Relaxed structures: amorphous SiO2/HfO2 with an oxide layer of 50% Ac and 50% Tm

Each slab has the added oxide between SiO2 below and HfO2 above. Learned potentials melted, quenched and relaxed it. DFT then relaxed only its middle, for up to 12 steps.

A slab (Ac4Hf24O108Si24Tm4), relaxed in r2SCAN:
164
Lattice="10.5 0 0 0 10.5 0 0 0 30" pbc="T T F"
O 0.076 7.246 5.445
O 2.615 6.814 5.621
O 3.907 4.44 6.026
O 7.717 6.801 5.974
O 5.443 2.107 6.112
O 1.752 9.341 6.087
O 6.523 4.466 6.162
Si 1.427 7.761 6.197
O 3.986 0.092 6.271
O 5.176 6.732 6.263
Si 9.23 7.217 6.374
Si 3.738 6.014 6.453
O 6.92 10.473 6.457
Si 5.208 3.607 6.588
O 9.103 8.836 6.56
Si 6.545 5.991 6.73
Si 5.449 0.635 6.791
Si 2.524 10.424 7.019
O 1.488 1.186 7.244
Si 8.323 10.082 7.228
O 9.348 0.839 7.43
O 9.539 5.99 7.418
O 10.342 3.313 7.458
O 1.266 7.563 7.813
Si 0.108 1.765 7.939
O 3.376 6.123 8.038
O 5.057 3.62 8.205
Si 10.142 4.735 8.239
O 5.37 0.556 8.41
O 6.45 5.825 8.381
O 2.964 9.984 8.537
O 7.96 9.428 8.654
O 1.083 5.178 8.849
Si 2.001 6.512 8.809
Si 5.653 4.68 9.268
Si 4.172 0.146 9.416
O 0.458 1.916 9.463
O 9.296 4.595 9.669
O 5.173 9.266 9.674
Si 6.785 9.448 9.923
O 2.294 7.068 10.28
O 7.043 0.441 10.537
Si 1.341 2.345 10.737
O 2.889 2.973 10.747
O 5.395 4.837 10.744
O 3.828 0.697 10.822
O 6.829 8.388 11.227
Si 9.653 4.474 11.29
O 0.44 3.497 11.481
O 1.376 1.08 11.655
Si 3.849 2.038 11.775
O 5.505 2.251 11.801
Si 2.666 7.59 11.795
O 4.117 8.283 11.766
O 8.319 3.782 11.949
Si 6.521 0.955 11.984
O 9.988 5.779 12.178
O 1.554 8.653 12.284
Si 5.597 8.646 12.37
O 5.714 10.246 12.715
O 7.853 1.338 12.803
O 2.764 6.312 12.799
Ac 6.087 5.28 13.094
O 9.663 8.102 13.232
O 3.376 2.037 13.293
Si 8.251 2.829 13.315
Tm 1.146 1.99 13.516
Si 0.474 9.03 13.452
Si 9.503 6.524 13.611
O 5.665 7.77 13.715
O 0.175 0.073 13.819
O 8.027 6.101 13.919
O 9.662 2.849 14.078
O 7.024 3.295 14.235
O 1.826 4.228 14.182
Si 2.768 5.537 14.245
O 4.261 4.979 14.601
O 1.06 8.611 14.895
O 10.4 6.156 14.977
O 2.558 6.585 15.489
O 1.404 1.855 15.68
Tm 0.273 3.938 15.715
Ac 3.658 2.962 16.066
Ac 4.621 7.953 16.123
Tm 0.524 10.44 16.094
Ac 7.501 2.246 16.538
Hf 0.843 7.326 16.476
O 9.008 4.031 16.739
O 9.156 0.539 16.814
O 5.517 9.93 16.812
O 1.895 4.302 17.035
O 5.738 3.81 17.061
O 2.092 8.952 17.072
O 9.971 8.586 17.197
O 0.551 6.237 18.404
Hf 9.019 9.871 18.474
O 0.621 0.294 18.648
O 3.759 3.261 18.645
Tm 9.107 4.817 18.648
O 4.11 8.46 18.596
O 7.381 8.653 18.567
O 3.909 0.6 18.691
O 7.279 0.706 18.651
O 3.951 5.78 18.707
O 7.191 5.96 18.665
Hf 5.694 9.823 18.836
Hf 5.665 4.504 18.928
Hf 2.421 9.757 18.895
Hf 2.133 4.463 19.03
O 7.647 3.353 19.069
O 0.192 3.407 19.174
Hf 7.419 7.277 20.149
O 9.407 8.456 20.065
Hf 0.559 1.738 20.202
Hf 3.892 1.949 20.239
Hf 4.012 7.135 20.201
O 2.096 8.288 20.195
Hf 7.262 1.863 20.292
Hf 0.394 7.144 20.27
O 5.575 3.092 20.431
O 5.71 8.355 20.444
O 2.188 3.017 20.542
O 9.169 0.903 20.559
O 2.224 0.505 20.693
O 5.646 0.561 20.672
O 2.127 5.793 20.67
O 5.658 5.839 20.711
O 9.205 5.888 20.656
O 0.433 6.99 22.34
O 3.917 6.991 22.341
O 7.427 6.985 22.338
O 0.43 1.743 22.359
O 3.921 1.743 22.358
O 7.427 1.738 22.356
O 7.428 4.456 22.542
O 0.431 9.715 22.542
O 3.927 9.715 22.542
O 7.429 9.711 22.535
O 0.429 4.461 22.552
O 3.928 4.462 22.552
Hf 2.179 0.334 22.839
Hf 5.679 0.329 22.834
Hf 9.18 0.328 22.835
Hf 2.178 5.578 22.83
Hf 5.679 5.573 22.826
Hf 9.178 5.572 22.825
Hf 0.428 2.991 23.946
Hf 3.928 2.992 23.945
Hf 7.428 2.989 23.942
Hf 0.43 8.238 23.926
Hf 3.927 8.24 23.927
Hf 7.429 8.237 23.921
O 2.178 1.696 24.321
O 5.679 1.693 24.312
O 9.178 1.691 24.314
O 2.177 6.946 24.305
O 5.677 6.944 24.292
O 9.18 6.941 24.293
O 2.178 4.141 24.365
O 5.682 4.138 24.364
O 9.175 4.136 24.363
O 2.179 9.388 24.358
O 5.681 9.384 24.353
O 9.177 9.382 24.351

A slab (Ac4Hf24O108Si24Tm4), relaxed in r2SCAN:
164
Lattice="10.5 0 0 0 10.5 0 0 0 30" pbc="T T F"
O 3.287 2.171 5.534
O 3.533 9.895 5.479
O 1.272 0.677 5.567
O 3.229 7.18 5.828
O 9.991 2.781 5.921
O 2.45 4.68 6.045
Si 2.821 0.724 6.082
O 5.011 3.895 6.222
O 9.232 0.253 6.27
Si 0.002 1.269 6.328
O 7.404 2.807 6.378
Si 3.462 3.5 6.441
Si 3.416 8.642 6.509
Si 2.376 6.126 6.739
Si 8.826 3.444 6.849
O 8.62 5.064 6.948
O 0.836 6.633 6.901
Si 6.089 3.212 7.226
O 1.993 8.897 7.305
O 4.726 8.61 7.442
O 7.237 9.408 7.396
O 6.768 6.92 7.642
Si 8.752 9.887 7.57
O 3.221 0.674 7.688
O 9.786 8.64 7.742
Si 0.744 7.982 7.832
O 0.48 1.343 7.888
O 5.498 1.942 8.048
O 3.233 3.182 8.04
Si 7.53 5.58 8.064
Si 6.188 8.374 8.06
O 6.457 4.384 8.277
O 3.021 6.167 8.254
O 9.069 2.975 8.391
Si 3.953 1.817 8.589
O 8.807 0.345 8.889
Si 9.789 1.639 8.948
O 1.156 7.536 9.372
O 8.206 5.751 9.535
O 6.193 8.499 9.643
Si 2.61 6.826 9.719
O 3.733 1.876 10.203
O 3.649 8.018 10.169
O 10.077 1.99 10.46
Si 5.007 8.693 10.716
O 2.683 5.731 10.905
Si 7.676 5.359 11.032
O 4.92 10.279 10.968
O 6.152 4.902 11.091
Si 3.802 0.818 11.524
O 8.694 4.117 11.578
Tm 4.216 4.391 11.623
Si 9.228 2.573 11.707
O 7.919 6.722 11.93
O 2.524 0.02 11.974
O 5.565 7.999 12.057
O 8.139 1.495 12.244
O 4.453 1.768 12.705
O 10.494 2.632 12.726
Si 7.057 7.869 12.712
O 7.783 9.352 12.834
O 2.631 3.528 13.038
Si 8.189 0.333 13.429
Ac 0.656 4.959 13.571
O 4.862 4.185 13.733
O 10.392 7.391 13.674
Si 3.898 2.857 13.849
O 9.81 0.371 13.877
Ac 1.837 9.36 13.977
Si 0.22 1.761 14.115
O 6.691 7.289 14.162
O 1.7 1.305 14.468
O 7.347 0.796 14.717
O 10.132 2.87 15.121
Si 9.882 7.375 15.209
O 4.074 2.363 15.409
O 3.592 7.308 15.425
O 1.831 4.885 15.564
O 3.553 10.129 15.584
O 9.841 5.815 15.679
Si 6.939 7.663 15.709
O 8.509 8.115 15.732
O 0.551 8.241 15.914
Tm 5.691 0.606 16.113
Ac 4.184 5.065 16.238
O 6.018 8.92 16.197
O 0.597 0.317 16.629
O 6.549 6.341 16.55
Tm 2.459 1.338 16.769
Hf 4.015 8.564 16.764
Ac 9.079 1.873 16.984
Hf 0.672 5.139 17.204
O 7.181 0.6 17.71
O 1.508 3.244 17.727
Hf 0.438 9.144 17.711
O 4.347 0.414 17.836
O 2.309 8.617 17.846
O 9.403 4.147 18.031
O 2.331 5.941 17.963
O 10.043 7.116 18.125
O 6.744 3.576 18.2
Tm 7.608 5.503 18.219
O 4.053 3.782 18.43
O 4.454 7.43 18.547
O 9.677 0.138 18.772
O 2.059 0.445 19.1
O 7.491 7.488 19.152
Hf 2.346 3.833 19.545
Hf 2.452 7.309 19.496
Hf 7.463 0.311 19.651
Hf 5.498 3.548 19.732
O 0.741 5.116 19.722
Hf 4.167 0.335 19.818
O 6.079 5.482 19.944
O 0.692 8.612 19.876
O 5.908 9.538 19.933
O 5.931 1.581 20.032
Hf 9.746 3.806 20.04
Hf 9.379 7.47 19.98
Hf 5.691 7.483 20.078
Hf 0.475 0.487 20.224
O 0.782 2.475 20.234
O 8.628 2.033 20.418
O 3.478 2.269 20.47
O 8.725 5.547 20.468
O 3.21 5.642 20.487
O 3.41 8.949 20.49
O 8.595 9.244 20.596
O 4.681 0.36 22.109
O 9.933 0.351 22.124
O 4.682 3.858 22.11
O 9.935 3.852 22.126
O 4.683 7.359 22.106
O 9.934 7.355 22.127
O 2.154 0.355 22.305
O 7.407 0.364 22.316
O 2.157 3.858 22.308
O 7.408 3.861 22.315
O 2.154 7.357 22.303
O 7.41 7.362 22.315
Hf 3.274 2.107 22.591
Hf 8.525 2.111 22.61
Hf 3.273 5.61 22.59
Hf 8.525 5.61 22.611
Hf 3.273 9.107 22.588
Hf 8.525 9.113 22.609
Hf 0.692 0.353 23.703
Hf 5.933 0.363 23.698
Hf 0.694 3.854 23.705
Hf 5.935 3.861 23.698
Hf 0.693 7.355 23.705
Hf 5.935 7.362 23.695
O 1.844 2.104 24.122
O 4.644 2.114 24.066
O 7.085 2.114 24.133
O 9.902 2.104 24.079
O 1.84 5.609 24.123
O 4.642 5.615 24.064
O 7.082 5.612 24.128
O 9.897 5.603 24.083
O 1.841 9.102 24.123
O 4.642 9.112 24.062
O 7.082 9.114 24.128
O 9.898 9.111 24.082

A slab (Ac4Hf24O108Si24Tm4), relaxed in r2SCAN:
164
Lattice="10.5 0 0 0 10.5 0 0 0 29" pbc="T T F"
O 6.418 1.572 5.146
O 4.098 6.416 5.147
O 6.151 4.342 5.171
O 1.29 6.825 5.191
O 8.534 3.008 5.318
O 9.166 7.465 5.291
O 7.341 9.453 5.452
O 0.769 2.7 5.717
Si 6.956 3.012 5.715
O 6.619 6.899 5.723
O 4.811 10.078 5.711
O 10.021 4.987 5.78
Si 5.498 5.743 5.779
Si 6.309 0.128 5.905
Si 10.364 6.546 5.921
Si 2.75 7.057 5.886
Si 7.791 7.989 6.005
Si 9.867 3.431 6.126
O 2.774 8.665 6.117
O 2.642 0.963 6.175
Si 3.431 10.082 6.539
Si 2.055 2.389 6.674
O 3.116 3.634 6.694
O 6.863 2.955 7.348
O 5.06 5.32 7.285
O 2.64 6.227 7.279
O 6.517 0.387 7.49
O 10.346 6.828 7.532
Si 3.524 4.917 7.638
O 8.091 8.083 7.613
O 9.66 3.035 7.701
O 3.594 10.123 8.146
O 1.585 2.335 8.232
Si 6.589 1.735 8.375
Si 9.029 7.041 8.452
O 8.13 5.674 8.626
Si 0.136 2.547 8.885
O 5.007 1.719 8.983
O 3.444 4.577 9.195
Si 4.075 0.466 9.439
O 10.492 1.084 9.595
O 7.49 1.734 9.709
O 9.647 7.621 9.792
O 0.092 3.692 10.004
O 6.005 4.777 10.07
Si 7.41 5.602 10.138
O 2.688 0.972 10.223
O 1.037 9.338 10.38
Si 1.15 0.415 10.505
Si 4.422 4.761 10.461
O 4.808 9.977 10.496
Si 0.304 7.982 10.848
O 7.15 6.979 10.895
O 1.505 6.887 11.005
O 8.394 4.766 11.169
O 4.063 6.152 11.233
Si 7.773 1.375 11.345
Si 9.706 3.772 11.373
O 4.226 3.617 11.543
O 8.114 10.321 11.501
O 9.075 2.331 11.665
Si 2.849 6.949 11.945
O 1.029 0.914 12.047
O 3.346 8.456 12.137
Si 4.5 9.6 12.07
O 9.983 7.984 12.222
Tm 7.752 8.43 12.296
O 6.65 1.9 12.405
Tm 2.976 2.226 12.498
O 0.151 4.354 12.504
O 3.885 0.399 12.795
O 5.81 9.191 12.918
Ac 6.166 4.224 13.286
O 2.357 6.306 13.376
Tm 10.239 6.207 13.471
Si 0.62 0.71 13.639
O 9.589 0.949 14
O 1.549 1.951 14.224
O 4.176 2.878 14.158
O 0.906 9.765 14.265
O 5.684 6.223 14.416
O 8.58 7.661 14.426
Ac 5.71 0.761 14.646
O 8.937 4.972 14.712
Si 2.272 6.247 15.059
O 0.744 6.772 15.29
Tm 9.184 9.613 15.386
O 2.542 4.745 15.512
O 6.634 3.194 15.596
Ac 9.276 2.618 15.702
O 3.322 7.312 15.74
O 7.727 0.517 15.758
Hf 2.856 2.722 15.771
O 3.575 0.825 15.889
Hf 8.816 6.366 16.193
Hf 5.314 6.853 16.16
Ac 2.13 9.575 16.34
O 1.13 2.536 16.891
O 7.059 5.7 16.898
O 6.055 8.528 16.934
O 10.299 10.377 17.016
O 9.014 8.142 17.155
Hf 6.049 3.882 17.303
O 4.252 2.892 17.363
O 10.028 5.404 17.475
O 4.639 5.496 17.52
O 9.22 2.326 18.123
O 3.905 9.347 18.191
O 6.596 2.501 18.634
O 1.247 9.216 18.665
Hf 9.736 9.263 18.655
Hf 0.743 2.338 18.805
Hf 5.839 9.12 18.789
O 2.125 4.264 18.982
O 7.718 10.103 18.984
O 2.433 1.292 19.11
Hf 4.21 2.047 19.237
Hf 0.415 5.659 19.155
O 2.226 6.851 19.242
Hf 3.678 5.454 19.268
Hf 8.136 1.532 19.483
Hf 2.786 8.719 19.626
O 5.2 0.383 19.807
O 10.119 0.629 19.798
O 10.139 7.423 19.782
O 4.924 7.521 19.77
O 4.839 3.913 19.862
O 10.317 3.876 19.89
O 3.662 2.155 21.46
O 8.912 2.155 21.463
O 3.662 5.657 21.46
O 8.912 5.656 21.462
O 3.663 9.155 21.46
O 8.913 9.153 21.462
O 0.94 2.152 21.663
O 6.191 2.154 21.658
O 0.94 5.652 21.661
O 6.191 5.653 21.657
O 0.941 9.152 21.66
O 6.191 9.155 21.657
Hf 5.08 0.405 21.945
Hf 10.33 0.4 21.947
Hf 5.079 3.905 21.943
Hf 10.328 3.901 21.948
Hf 5.079 7.404 21.943
Hf 10.328 7.401 21.948
Hf 2.416 2.151 23.047
Hf 7.665 2.153 23.048
Hf 2.416 5.651 23.047
Hf 7.665 5.653 23.048
Hf 2.417 9.15 23.047
Hf 7.664 9.153 23.047
O 3.713 0.403 23.417
O 8.962 0.402 23.42
O 3.711 3.904 23.416
O 8.961 3.905 23.421
O 3.712 7.404 23.419
O 8.961 7.404 23.422
O 1.271 0.401 23.473
O 6.52 0.404 23.47
O 1.27 3.902 23.475
O 6.52 3.905 23.471
O 1.272 7.402 23.472
O 6.521 7.404 23.469

A slab (Ac4Hf24O108Si24Tm4), relaxed in r2SCAN:
164
Lattice="10.5 0 0 0 10.5 0 0 0 30" pbc="T T F"
O 5.259 4.156 5.536
O 2.559 4.74 5.466
O 4.433 6.752 5.48
O 10.474 4.151 5.803
Si 4.066 5.213 5.914
O 2.59 8.597 5.913
O 5.955 1.586 6.021
O 5.133 9.379 5.976
O 7.864 3.404 6.214
O 10.284 9.016 6.191
Si 4.122 8.143 6.319
Si 6.244 3.152 6.4
Si 1.242 4.993 6.418
O 0.971 6.608 6.449
O 7.634 10.082 6.477
Si 6.064 0.06 6.634
Si 1.165 8.214 6.62
Si 9.262 3.897 6.878
Si 8.955 9.348 7.116
O 3.843 5.244 7.513
O 9.126 5.378 7.52
O 8.441 7.936 7.69
O 5.896 3.523 7.946
O 4.256 7.725 7.917
O 1.379 4.453 7.969
O 5.434 0.229 8.134
O 9.848 2.943 8.092
O 1.408 8.662 8.153
O 6.817 6.023 8.294
O 9.446 10.3 8.33
Si 8.358 6.497 8.37
Si 3.867 6.323 8.707
Si 6.134 4.733 9.007
Si 0.545 3.571 9.067
O 7.491 1.52 9.392
O 2.514 6.662 9.512
Si 8.669 0.349 9.648
Si 6.234 0.425 9.559
Si 1.932 8.184 9.611
O 4.851 5.478 9.717
O 1.328 2.388 9.79
O 8.831 6.467 9.904
O 7.392 9.801 10.029
O 7.313 4.307 10.08
O 3.201 9.092 10.092
O 10.196 4.308 10.267
O 4.939 0.615 10.542
O 9.921 0.688 10.647
Si 8.685 5.015 10.659
O 0.799 8.204 10.768
Si 0.836 1.466 11.049
Si 3.611 10.31 11.048
O 2.244 0.653 11.3
O 3.186 3.809 12.143
O 8.794 5.067 12.217
Si 0.804 7.764 12.347
O 0.496 2.216 12.42
O 1.31 6.238 12.534
O 4.074 9.888 12.562
Tm 0.184 4.33 12.791
O 9.869 8.072 13.033
O 4.132 7.255 13.144
O 1.872 8.703 13.133
Hf 3.181 5.328 13.237
O 6.288 1.722 13.5
Si 3.449 8.693 13.507
Ac 3.765 2.018 13.716
O 1.929 4.373 14.499
O 4.631 4.879 14.494
O 9.798 3.805 14.559
Si 9.359 7.903 14.581
O 1.963 0.776 14.825
Ac 10.098 1.335 14.806
O 8.611 6.526 14.871
Si 6.588 1.834 15.044
O 8.479 9.23 14.967
Tm 5.269 6.983 15.132
O 3.76 8.874 15.066
O 0.198 8.053 15.534
O 6.682 0.34 15.741
O 5.27 2.506 15.704
O 7.848 2.652 15.736
Hf 8.637 4.721 15.907
O 6.629 5.38 16.155
Si 7.451 9.503 16.267
Tm 1.982 9.735 16.31
O 6.541 8.168 16.418
Hf 1.521 4.174 16.479
O 0.089 5.646 16.496
O 3.85 6.233 16.505
Hf 4.895 4.324 16.619
O 0.246 2.764 16.79
O 0.103 0.132 16.861
O 3.176 3.162 16.955
Si 0.198 7.204 16.992
O 1.674 7.736 17.464
O 8.121 9.939 17.648
O 9.341 7.429 17.823
O 8.415 4.735 17.979
Tm 7.159 6.643 18.094
O 2.317 0.261 18.217
Ac 7.297 1.684 18.294
O 5.362 3.172 18.295
O 2.035 5.2 18.279
O 5.176 0.452 18.434
Hf 0.406 1.393 18.415
O 5.207 5.686 18.444
Hf 3.347 6.728 18.482
Hf 3.722 1.843 18.788
O 9.453 2.489 19.241
O 1.763 2.612 19.168
O 6.621 8.227 19.405
O 3.718 8.493 19.379
Ac 9.034 8.906 19.854
Hf 8.826 4.275 19.968
Hf 5.524 4.367 20.041
O 0.819 8.105 20.015
Hf 2.026 9.559 20.04
Hf 5.457 9.692 19.975
Hf 2.007 4.342 20.106
O 0.329 0.296 20.204
O 3.846 3.212 20.299
O 7.104 3.192 20.258
O 7.297 5.733 20.345
O 0.151 5.141 20.448
O 3.528 5.784 20.41
O 7.124 0.266 20.453
O 3.675 0.463 20.525
O 1.94 4.489 22.139
O 5.442 4.489 22.139
O 8.943 4.489 22.138
O 1.942 9.738 22.14
O 5.44 9.739 22.14
O 8.944 9.738 22.141
O 1.942 1.764 22.333
O 5.442 1.764 22.335
O 8.939 1.764 22.332
O 1.941 7.016 22.331
O 5.442 7.015 22.334
O 8.941 7.015 22.332
Hf 0.19 0.649 22.622
Hf 3.691 0.649 22.623
Hf 7.19 0.65 22.624
Hf 0.19 5.899 22.621
Hf 3.691 5.9 22.621
Hf 7.191 5.9 22.622
Hf 1.942 3.235 23.722
Hf 5.442 3.236 23.722
Hf 8.941 3.236 23.722
Hf 1.942 8.485 23.723
Hf 5.442 8.486 23.724
Hf 8.943 8.485 23.724
O 0.191 2.088 24.145
O 3.691 2.088 24.148
O 0.19 4.53 24.095
O 3.69 4.529 24.095
O 7.193 4.529 24.095
O 0.192 7.337 24.147
O 3.69 7.337 24.147
O 7.192 7.337 24.149
O 0.192 9.78 24.098
O 3.691 9.779 24.099
O 7.191 9.778 24.098
O 7.191 2.087 24.151

A slab (Ac4Hf24O108Si24Tm4), relaxed in r2SCAN:
164
Lattice="10.5 0 0 0 10.5 0 0 0 29" pbc="T T F"
O 8.712 0.802 5.081
O 3.571 0.845 5.248
O 0.924 1.578 5.196
O 3.072 6.178 5.237
O 9.361 3.34 5.323
O 2.744 3.464 5.337
O 8.337 8.736 5.522
O 6.132 10.405 5.479
O 0.664 5.128 5.644
Si 9.87 1.815 5.661
O 8.807 6.131 5.732
O 4.128 8.732 5.707
Si 2.43 1.911 5.765
Si 7.721 10.218 5.824
Si 2.249 4.91 5.885
Si 4.583 10.281 6.006
Si 9.651 4.77 6.067
Si 3.612 7.319 6.293
Si 8.448 7.494 6.563
O 4.711 6.505 7.171
O 9.931 1.533 7.264
O 7.008 7.413 7.257
O 2.352 7.602 7.303
O 2.51 1.845 7.392
O 7.852 10.403 7.437
O 2.392 4.998 7.51
O 4.439 0.126 7.609
O 9.295 4.494 7.639
O 9.434 7.773 7.841
O 7.606 2.42 7.933
O 6.715 4.896 8.021
Si 6.062 6.389 8.032
Si 8.604 1.15 8.118
Si 2.115 6.365 8.342
Si 3.667 1.329 8.411
Si 7.96 3.932 8.392
O 4.771 2.489 8.787
O 0.694 6.538 9.122
Si 9.872 7.443 9.325
O 8.87 0.768 9.626
O 3.141 6.52 9.562
O 5.728 6.588 9.597
O 3.131 0.867 9.946
O 8.308 3.764 9.955
O 8.667 6.604 10.025
O 9.945 8.841 10.134
Ac 6.202 1.135 10.343
Si 4.402 6.283 10.502
Si 9.534 10.272 10.786
O 0.404 0.472 11.234
O 4.209 4.823 11.199
O 5.477 9.707 11.39
Si 3.104 1.548 11.462
O 2.342 2.977 11.561
Si 8.308 3.897 11.564
Si 8.288 6.676 11.608
O 4.56 7.292 11.725
O 8.394 10.374 11.894
O 4.604 1.899 11.976
O 7.542 5.269 11.992
O 1.699 5.378 12.034
O 7.253 7.811 11.987
O 7.443 2.645 12.094
O 9.806 4.084 12.193
Si 2.971 4.354 12.174
Si 5.707 8.357 12.175
O 9.796 6.707 12.295
O 2.457 0.599 12.675
Si 0.217 5.372 12.683
Si 0.786 0.383 12.84
O 0.456 9.418 13.415
O 10.462 1.49 13.642
Tm 8.326 1.164 13.658
Tm 5.655 2.891 13.653
O 3.61 4.244 13.685
O 5.479 8.385 13.78
O 6.124 0.914 14.148
O 0.415 5.546 14.264
Tm 0.127 7.78 14.666
O 7.583 3.065 14.761
Ac 4.148 10.14 14.778
O 8.573 6.898 14.891
Tm 6.618 7.367 15.354
O 4.517 2.518 15.532
O 2.104 8.426 15.559
O 8.484 0.438 15.682
Ac 9.078 4.66 15.724
O 5.496 5.505 15.828
Hf 3.826 4.358 15.875
O 5.983 9.236 16.254
O 10.149 8.875 16.551
Si 9.692 10.421 16.616
O 0.676 0.647 16.659
O 2.086 4.826 16.739
Ac 6.621 1.72 16.834
Hf 1.688 9.062 17.335
O 3.617 9.89 17.488
O 7.525 3.962 17.615
O 7.099 7.103 17.568
O 9.756 6.395 17.68
O 4.652 3.935 17.798
O 10.27 3.527 18.009
O 4.565 6.976 18.033
O 9.163 0.387 18.117
Hf 5.709 8.711 18.135
Hf 6.104 5.418 18.161
Hf 0.84 5.362 18.271
Hf 0.644 1.585 18.518
O 1.769 7.399 18.462
O 5.96 0.15 18.687
O 2.48 2.258 18.699
O 1.65 10.367 19.109
Hf 3.633 0.265 19.401
Hf 8.733 7.145 19.374
O 7.543 2.012 19.53
Hf 3.667 3.619 19.546
Hf 8.632 3.67 19.476
Hf 3.366 6.925 19.604
O 7.197 8.638 19.561
Hf 7.993 0.02 19.748
O 2.291 5.144 19.664
O 7.479 5.438 19.667
O 4.308 8.848 19.93
O 4.815 5.376 19.991
O 10.037 5.415 20.015
O 9.678 8.849 19.995
O 4.62 1.919 20.084
O 10.067 1.98 20.102
O 3.486 0.14 21.673
O 8.738 0.134 21.671
O 3.486 3.628 21.664
O 8.741 3.646 21.663
O 3.492 7.117 21.669
O 8.744 7.145 21.662
O 0.764 0.136 21.878
O 6.01 0.138 21.867
O 0.763 3.639 21.865
O 6.015 3.637 21.851
O 0.771 7.14 21.862
O 6.017 7.133 21.853
Hf 4.895 5.383 22.147
Hf 10.151 5.391 22.149
Hf 4.894 1.888 22.153
Hf 10.152 1.889 22.156
Hf 4.903 8.882 22.151
Hf 10.151 8.886 22.16
Hf 7.479 3.641 23.244
Hf 7.485 7.136 23.244
Hf 2.236 0.135 23.261
Hf 7.482 0.138 23.252
Hf 2.235 3.635 23.252
Hf 2.235 7.131 23.254
O 3.525 1.888 23.63
O 8.771 1.895 23.618
O 3.525 5.374 23.624
O 8.772 5.395 23.614
O 3.527 8.878 23.618
O 8.774 8.887 23.627
O 1.084 1.889 23.686
O 6.332 1.894 23.677
O 1.082 5.389 23.681
O 6.33 5.387 23.673
O 1.086 8.881 23.691
O 6.336 8.884 23.675

A slab (Ac4Hf24O108Si24Tm4), relaxed in r2SCAN:
164
Lattice="10.5 0 0 0 10.5 0 0 0 30" pbc="T T F"
O 4.519 5.859 5.451
O 6.736 7.377 5.59
O 4.384 8.617 5.552
O 4.951 3.143 5.785
O 8.844 5.83 5.928
O 5.227 0.574 5.987
Si 5.155 7.275 5.974
O 8.979 3.137 6.127
O 2.621 10.382 6.24
O 0.638 4.596 6.384
Si 4.517 4.554 6.442
Si 8.043 7.101 6.525
Si 4.161 9.939 6.459
O 8.569 0.456 6.633
Si 9.541 4.578 6.644
O 9.036 8.365 6.587
O 1.422 2.11 6.695
Si 5.426 1.963 6.802
Si 8.461 1.982 7.149
O 3.075 4.313 7.135
Si 1.624 3.633 7.249
Si 1.598 0.597 7.275
O 6.899 2.22 7.368
Si 9.264 9.726 7.423
O 5.689 4.797 7.549
O 0.322 10.137 7.468
O 5.017 7.252 7.6
O 7.51 6.721 8.022
O 4.37 9.854 8.098
O 4.508 1.939 8.156
O 9.303 4.631 8.277
Si 6.006 6.187 8.321
O 9.339 2.092 8.53
O 2.257 0.732 8.754
O 1.1 3.578 8.802
Si 3.866 0.668 8.94
O 8.564 9.489 8.89
Si 10.008 3.449 9.162
O 5.725 6.051 9.879
O 9.925 7.792 10.286
Si 8.988 9.161 10.419
O 4.2 0.553 10.486
O 9.786 3.477 10.751
O 1.403 6.093 11.093
O 10.033 10.238 11.152
O 7.686 8.966 11.292
Si 6.18 5.724 11.379
O 7.793 5.889 11.505
Si 0.358 7.261 11.459
O 3.424 4.38 11.645
O 5.918 4.132 11.732
Si 3.647 0.58 12.022
O 1.998 0.523 12.065
O 1.189 8.493 12.146
Si 2.142 5.155 12.222
Si 10.145 3.353 12.318
Si 0.693 10.087 12.272
O 5.449 6.779 12.379
O 4.219 2.023 12.549
Si 4.577 3.579 12.46
O 1.084 4.005 12.631
O 9.924 6.733 12.736
Tm 6.198 8.938 12.723
O 4.308 9.868 12.805
Si 8.537 5.847 12.938
O 9.918 2.008 13.125
O 9.068 4.311 13.193
O 2.603 6.042 13.489
O 0.184 9.996 13.844
O 4.755 4.092 14.021
O 7.565 6.252 14.119
O 7.164 10.209 14.118
Tm 4.65 6.417 14.396
Ac 1.011 7.477 14.791
Tm 9.123 2.795 14.946
O 5.887 8.186 15.022
Si 0.363 0.223 15.321
O 1.589 1.23 15.282
Si 6.818 9.47 15.479
O 7.056 2.587 15.784
O 9.748 6.486 15.836
Hf 5.16 3.459 15.894
O 3.309 7.362 15.881
O 9.47 0.848 16.002
O 0.338 3.471 15.973
O 3.999 1.915 16.212
Tm 7.632 6.726 16.221
O 5.413 5.556 16.251
O 0.891 9.476 16.251
O 8.055 8.894 16.357
O 3.281 4.329 16.591
O 6.043 10.422 16.598
Hf 2.089 2.63 16.688
O 7.802 4.821 17.198
Ac 3.623 9.819 17.152
Hf 7.448 1.241 17.323
Hf 3.64 6.156 17.469
Ac 10.241 5.049 17.697
O 1.728 6.874 17.969
O 2.076 1.134 18.131
Ac 9.89 9.265 18.188
O 5.948 2.35 18.316
O 4.735 7.665 18.329
O 8.744 2.614 18.359
O 8.809 7.161 18.414
O 1.62 3.611 18.482
Hf 7.168 4.068 18.862
O 8.017 0.285 19.009
O 1.945 9.258 19.197
O 5.651 5.204 19.339
O 4.172 0.264 19.694
O 3.202 5.691 19.768
O 0.019 0.373 20.043
Hf 2.009 0.559 19.989
O 8.55 4.821 19.985
Hf 1.861 7.338 19.983
O 0.516 5.665 20.145
Hf 9.061 1.713 20.171
Hf 5.182 1.796 20.203
Hf 5.242 6.954 20.151
Hf 1.854 4.188 20.271
Hf 8.932 6.695 20.314
O 7.105 2.553 20.695
O 3.512 2.774 20.684
O 7.091 7.655 20.681
O 10.493 8.053 20.673
O 0.219 2.882 20.768
O 3.629 8.01 20.816
O 5.359 1.448 22.385
O 8.853 1.448 22.386
O 1.866 1.45 22.384
O 1.863 6.706 22.359
O 5.356 6.702 22.363
O 8.855 6.703 22.36
O 1.863 3.977 22.569
O 5.358 3.975 22.58
O 8.859 3.974 22.575
O 1.865 9.233 22.557
O 5.368 9.231 22.56
O 8.863 9.232 22.558
Hf 0.114 8.117 22.838
Hf 3.615 8.114 22.839
Hf 7.113 8.113 22.842
Hf 0.111 2.862 22.867
Hf 3.61 2.859 22.871
Hf 7.108 2.861 22.873
Hf 1.862 5.455 23.948
Hf 1.866 0.193 23.962
Hf 5.365 0.193 23.964
Hf 8.863 0.192 23.963
Hf 5.359 5.455 23.955
Hf 8.86 5.455 23.95
O 0.112 1.488 24.337
O 3.612 1.487 24.346
O 7.108 1.489 24.347
O 0.11 6.747 24.309
O 3.608 6.746 24.317
O 7.108 6.747 24.318
O 0.113 4.307 24.384
O 3.607 4.304 24.392
O 7.111 4.307 24.39
O 0.115 9.544 24.376
O 3.616 9.543 24.376
O 7.117 9.544 24.381
